Relaxed structures: Pnma SrH2(001) on F-43m InP(110)

5 cells of SrH2(001) on 5 of InP(110), with [1-10] along [1-1-2]; the film is strained by +3.7% and −2.5% in the plane and −0.2% along its normal. The learned potential PET-MAD placed the film on the substrate, for up to three pairs of terminations. DFT then relaxed up to 6 Å on each side of the interface, with the rest of the substrate held and the rest of the film rigid, and the same atoms of each slab alone.

The interface (100 H, 55 In, 55 P and 50 Sr atoms), relaxed in r2SCAN+rVV10:
260
Lattice="4.162 5.886 0 -12.4861 11.772 0 0 0 53.76" pbc="T T F"
P -2.083 4.235 7.05
P 2.079 4.235 7.05
P -10.407 10.121 7.05
P -6.245 10.121 7.05
P -2.083 10.121 7.05
In -4.165 5.468 7.711
In -0.003 5.468 7.711
In -8.327 11.354 7.711
In -4.165 11.354 7.711
In -8.327 17.24 7.711
In -2.079 2.93 9.27
In -6.241 8.816 9.27
In -2.078 8.816 9.27
In -10.403 14.702 9.27
In -6.24 14.702 9.27
P 0.002 1.466 9.37
P -4.16 7.352 9.37
P 0.002 7.352 9.37
P -8.322 13.238 9.37
P -4.16 13.238 9.37
P -2.08 4.383 11.404
P 2.082 4.383 11.404
P -10.404 10.269 11.404
P -6.242 10.269 11.404
P -2.08 10.269 11.404
In -4.16 5.865 11.464
In 0.002 5.865 11.464
In -8.322 11.752 11.464
In -4.16 11.752 11.464
In -8.322 17.637 11.464
P 0 1.472 13.51
In -2.081 2.943 13.51
In 2.081 2.943 13.51
P -4.162 7.357 13.51
P 0 7.357 13.51
In -6.243 8.829 13.51
In -2.081 8.829 13.51
P -8.324 13.243 13.51
P -4.162 13.244 13.51
In -6.243 14.715 13.51
In 0 0 15.591
P -2.081 4.415 15.591
P 2.081 4.415 15.591
In -4.162 5.886 15.591
In 0 5.886 15.591
P -10.405 10.3 15.591
P -6.243 10.3 15.591
P -2.081 10.3 15.591
In -8.324 11.772 15.591
In -4.162 11.772 15.591
P 0 1.472 17.672
In -2.081 2.943 17.672
In 2.081 2.943 17.672
P -4.162 7.357 17.672
P 0 7.357 17.672
In -6.243 8.829 17.672
In -2.081 8.829 17.672
P -8.324 13.243 17.672
P -4.162 13.244 17.672
In -6.243 14.715 17.672
In 0 0 19.753
P -2.081 4.415 19.753
P 2.081 4.415 19.753
In -4.162 5.886 19.753
In 0 5.886 19.753
P -10.405 10.3 19.753
P -6.243 10.3 19.753
P -2.081 10.3 19.753
In -8.324 11.772 19.753
In -4.162 11.772 19.753
P 0 1.472 21.834
In -2.081 2.943 21.834
In 2.081 2.943 21.834
P -4.162 7.357 21.834
P 0 7.357 21.834
In -6.243 8.829 21.834
In -2.081 8.829 21.834
P -8.324 13.243 21.834
P -4.162 13.244 21.834
In -6.243 14.715 21.834
P -2.06 4.425 23.923
P 2.064 4.364 23.937
In -4.15 5.888 23.925
In 0.022 5.89 23.895
In 4.124 5.88 23.931
P -6.248 10.25 23.93
P -10.412 10.323 23.915
P -2.08 10.308 23.898
In -8.298 11.748 23.882
In -4.19 11.747 23.879
P 0.066 7.458 25.926
P -4.221 13.216 25.938
P -8.259 13.262 25.922
P -4.164 7.343 26.011
In -6.274 8.766 26.024
In -2.101 8.829 25.968
In -10.433 14.574 25.969
In -6.227 14.807 26.049
P -0.087 1.408 26.068
In -2.034 3.088 26.106
In 0.162 5.707 27.707
In -4.271 11.537 27.836
In -8.188 11.65 27.839
In -8.469 17.392 28.024
In -4.165 5.86 28.098
P -2.076 10.175 28.103
P 2.049 4.022 28.159
P -6.275 10.02 28.215
P -10.385 10.311 28.201
P -2.013 4.463 28.266
H -4.134 12.667 29.297
H 0.651 6.493 29.398
H -8.066 12.457 29.516
H -4.399 6.872 29.7
H -0.156 0.552 29.752
Sr -0.649 8.297 30.217
Sr -8.527 9.069 30.241
Sr -10.244 12.906 30.402
Sr 0.219 4.227 30.649
Sr -2.582 11.392 30.746
H -4.656 4.55 30.787
H -6.418 14.037 30.789
H -2.054 3.23 30.947
H -4.749 10.549 30.882
H -9.986 15.076 31.331
H -0.953 6.171 31.538
H -9.803 10.769 31.531
H 0.527 2.165 31.706
H -2.463 9.165 31.662
H -3.925 13.097 31.743
Sr -6.237 12.043 31.865
Sr -7.776 15.475 31.938
Sr 2.603 7.195 32.045
Sr -4.707 8.577 32.018
Sr -2.994 5.06 32.135
H -7.123 9.67 32.346
H -8.697 13.075 32.478
H 1.435 5.146 32.58
H -5.451 6.224 32.696
H 0.291 8.422 32.663
H -11.778 11.926 33.31
H -0.981 3.844 33.428
H -2.687 7.294 33.55
H -4.146 10.805 33.481
H -5.911 14.442 33.524
Sr 1.574 2.751 33.84
Sr -0.175 6.252 34.032
Sr -1.741 9.711 34.007
Sr -9.203 10.962 33.952
Sr -7.589 7.406 34.062
H -6.919 11.844 34.226
H -8.666 15.388 34.202
H 2.139 7.116 34.339
H -5.359 8.348 34.295
H -3.687 4.768 34.359
H 1.258 4.691 35.313
H -0.407 8.223 35.313
H -7.898 9.4 35.313
H -2.072 11.755 35.313
H -9.563 12.932 35.313
Sr -2.316 3.249 35.599
Sr 3.511 5.604 35.599
Sr -3.981 6.781 35.599
Sr -5.645 10.312 35.599
Sr -7.31 13.844 35.599
H 0.183 2.156 36.095
H -1.481 5.688 36.095
H -3.146 9.219 36.095
H -10.638 10.396 36.095
H -4.811 12.751 36.095
H -4.391 4.508 37.127
H 1.436 6.863 37.127
H -6.056 8.04 37.127
H -7.721 11.572 37.127
H -9.386 15.103 37.127
Sr 0.598 4.426 37.625
Sr -1.067 7.958 37.625
Sr -8.558 9.135 37.625
Sr -2.732 11.489 37.625
Sr -10.223 12.666 37.625
H -1.655 3.514 37.91
H -3.32 7.046 37.91
H -4.985 10.578 37.91
H -6.65 14.109 37.91
H -8.315 17.641 37.91
H 0.901 2.431 38.946
H -0.764 5.963 38.946
H -2.428 9.494 38.946
H -9.92 10.671 38.946
H -4.093 13.026 38.946
Sr -1.352 1.52 39.234
Sr -3.017 5.052 39.234
Sr -4.681 8.584 39.234
Sr -6.346 12.115 39.234
Sr -8.011 15.647 39.234
H 1.968 4.967 39.734
H -5.524 6.144 39.734
H 0.303 8.499 39.734
H -7.188 9.676 39.734
H -8.853 13.207 39.734
H -0.946 3.792 40.759
H -2.61 7.324 40.759
H -4.275 10.855 40.759
H -11.767 12.033 40.759
H -5.94 14.387 40.759
Sr 1.56 2.699 41.26
Sr -0.105 6.23 41.26
Sr -7.597 7.407 41.26
Sr -1.77 9.762 41.26
Sr -9.261 10.939 41.26
H -3.679 4.785 41.545
H 2.148 7.14 41.545
H -5.344 8.317 41.545
H -7.009 11.849 41.545
H -8.673 15.38 41.545
H 1.252 4.692 42.566
H -0.412 8.223 42.566
H -7.904 9.401 42.566
H -2.077 11.755 42.566
H -9.569 12.932 42.566
Sr -2.313 3.257 42.826
Sr 3.514 5.611 42.826
Sr -3.978 6.788 42.826
Sr -5.643 10.32 42.826
Sr -7.308 13.852 42.826
H 0.161 2.165 43.312
H -1.504 5.696 43.312
H -3.169 9.228 43.312
H -10.661 10.405 43.312
H -4.834 12.759 43.312
H -4.395 4.502 44.292
H 1.432 6.857 44.292
H -6.06 8.034 44.292
H -7.724 11.565 44.292
H -9.389 15.097 44.292
Sr 0.63 4.433 44.939
Sr -1.035 7.965 44.939
Sr -8.527 9.142 44.939
Sr -2.7 11.497 44.939
Sr -10.192 12.674 44.939
H -1.597 3.545 45.09
H -3.262 7.077 45.09
H -4.927 10.608 45.09
H -12.418 11.785 45.09
H -6.591 14.14 45.09
Sr -1.44 1.497 46.313
H 0.795 2.382 46.259
Sr -3.105 5.029 46.313
H -0.87 5.913 46.259
Sr -4.77 8.56 46.313
H -2.535 9.445 46.259
H -10.027 10.622 46.259
Sr -6.435 12.092 46.313
H -4.2 12.977 46.259
Sr -8.1 15.623 46.313
H 2.337 5.072 46.749
H -5.154 6.249 46.749
H 0.672 8.603 46.749
H -6.819 9.781 46.749
H -8.484 13.312 46.749

The strained slab of Pnma SrH2(001) alone (100 H and 50 Sr atoms), relaxed in r2SCAN+rVV10:
150
Lattice="4.162 5.886 0 -12.4861 11.772 0 0 0 30.24" pbc="T T F"
H 1.082 6.759 6.791
H -6.409 7.937 6.79
H -0.583 10.291 6.791
H -8.075 11.469 6.793
H -9.739 14.999 6.792
H -1.561 3.561 7.245
Sr 0.68 4.443 7.244
H -3.225 7.092 7.244
Sr -0.985 7.975 7.244
Sr -8.476 9.152 7.244
H -4.889 10.624 7.244
Sr -2.649 11.507 7.243
H -12.382 11.801 7.245
Sr -10.142 12.683 7.245
H -6.554 14.155 7.245
H 0.848 2.395 8.443
H -0.816 5.927 8.443
H -2.481 9.459 8.443
H -9.973 10.635 8.444
H -4.144 12.99 8.443
Sr -1.389 1.51 8.602
Sr -3.053 5.042 8.602
Sr -4.718 8.574 8.601
Sr -6.381 12.105 8.603
Sr -8.048 15.636 8.602
H -5.517 6.141 9.249
H -7.181 9.673 9.25
H 1.974 4.964 9.25
H 0.308 8.496 9.25
H -8.848 13.205 9.251
H -0.92 3.774 10.179
H -2.584 7.305 10.179
H -4.251 10.838 10.179
H -11.74 12.014 10.179
H -5.913 14.368 10.18
Sr 1.553 2.683 10.724
Sr -0.112 6.214 10.724
Sr -7.604 7.392 10.725
Sr -1.777 9.745 10.724
Sr -9.269 10.923 10.725
H -3.671 4.782 10.959
H 2.156 7.136 10.959
H -5.335 8.313 10.959
H -7.001 11.845 10.959
H -8.665 15.377 10.959
H 1.255 4.685 11.998
H -0.409 8.216 11.998
H -7.901 9.394 11.998
H -2.074 11.748 11.998
H -9.566 12.925 11.998
Sr -2.318 3.243 12.285
Sr 3.508 5.597 12.285
Sr -3.983 6.774 12.285
Sr -5.648 10.306 12.285
Sr -7.313 13.838 12.285
H 0.181 2.149 12.78
H -1.484 5.681 12.78
H -3.149 9.213 12.78
H -10.641 10.39 12.78
H -4.814 12.744 12.78
H -4.394 4.502 13.813
H 1.433 6.856 13.813
H -6.059 8.033 13.813
H -7.724 11.565 13.813
H -9.388 15.097 13.813
Sr 0.595 4.419 14.31
Sr -1.069 7.951 14.31
Sr -8.561 9.128 14.31
Sr -2.734 11.483 14.31
Sr -10.226 12.66 14.31
H -1.658 3.508 14.596
H -3.323 7.04 14.596
H -4.988 10.571 14.596
H -6.652 14.103 14.596
H -8.317 17.634 14.596
H 0.898 2.425 15.631
H -0.766 5.956 15.631
H -2.431 9.488 15.631
H -9.923 10.665 15.631
H -4.096 13.019 15.631
Sr -1.355 1.514 15.919
Sr -3.019 5.045 15.919
Sr -4.684 8.577 15.919
Sr -6.349 12.109 15.919
Sr -8.014 15.64 15.919
H 1.965 4.961 16.419
H -5.526 6.138 16.419
H 0.301 8.492 16.419
H -7.191 9.669 16.419
H -8.856 13.201 16.419
H -0.948 3.785 17.444
H -2.613 7.317 17.444
H -4.278 10.849 17.444
H -11.77 12.026 17.444
H -5.943 14.38 17.444
Sr 1.557 2.692 17.945
Sr -0.108 6.224 17.945
Sr -7.599 7.401 17.945
Sr -1.773 9.755 17.945
Sr -9.264 10.932 17.945
H -3.682 4.779 18.231
H 2.145 7.133 18.231
H -5.346 8.31 18.231
H -7.011 11.842 18.231
H -8.676 15.374 18.231
H 1.25 4.685 19.252
H -0.415 8.217 19.252
H -7.907 9.394 19.252
H -2.08 11.748 19.252
H -9.572 12.926 19.252
Sr -2.316 3.25 19.512
Sr 3.511 5.605 19.512
Sr -3.981 6.782 19.512
Sr -5.645 10.313 19.512
Sr -7.31 13.845 19.512
H 0.158 2.158 19.998
H -1.507 5.69 19.998
H -3.172 9.221 19.998
H -10.663 10.398 19.998
H -4.837 12.753 19.998
H -4.397 4.495 20.978
H 1.429 6.85 20.978
H -6.062 8.027 20.978
H -7.727 11.559 20.978
H -9.392 15.09 20.978
Sr 0.627 4.427 21.625
Sr -1.038 7.958 21.625
Sr -8.53 9.136 21.625
Sr -2.703 11.49 21.625
Sr -10.194 12.667 21.625
H -1.6 3.538 21.776
H -3.264 7.07 21.776
H -4.929 10.601 21.776
H -12.421 11.779 21.776
H -6.594 14.133 21.776
H 0.792 2.375 22.945
H -0.873 5.907 22.945
H -2.538 9.438 22.945
H -10.029 10.616 22.945
H -4.202 12.97 22.945
Sr -1.443 1.49 22.999
Sr -3.108 5.022 22.999
Sr -4.773 8.554 22.999
Sr -6.437 12.085 22.999
Sr -8.102 15.617 22.999
H 2.334 5.065 23.434
H -5.157 6.242 23.434
H 0.67 8.597 23.434
H -6.822 9.774 23.434
H -8.487 13.306 23.434
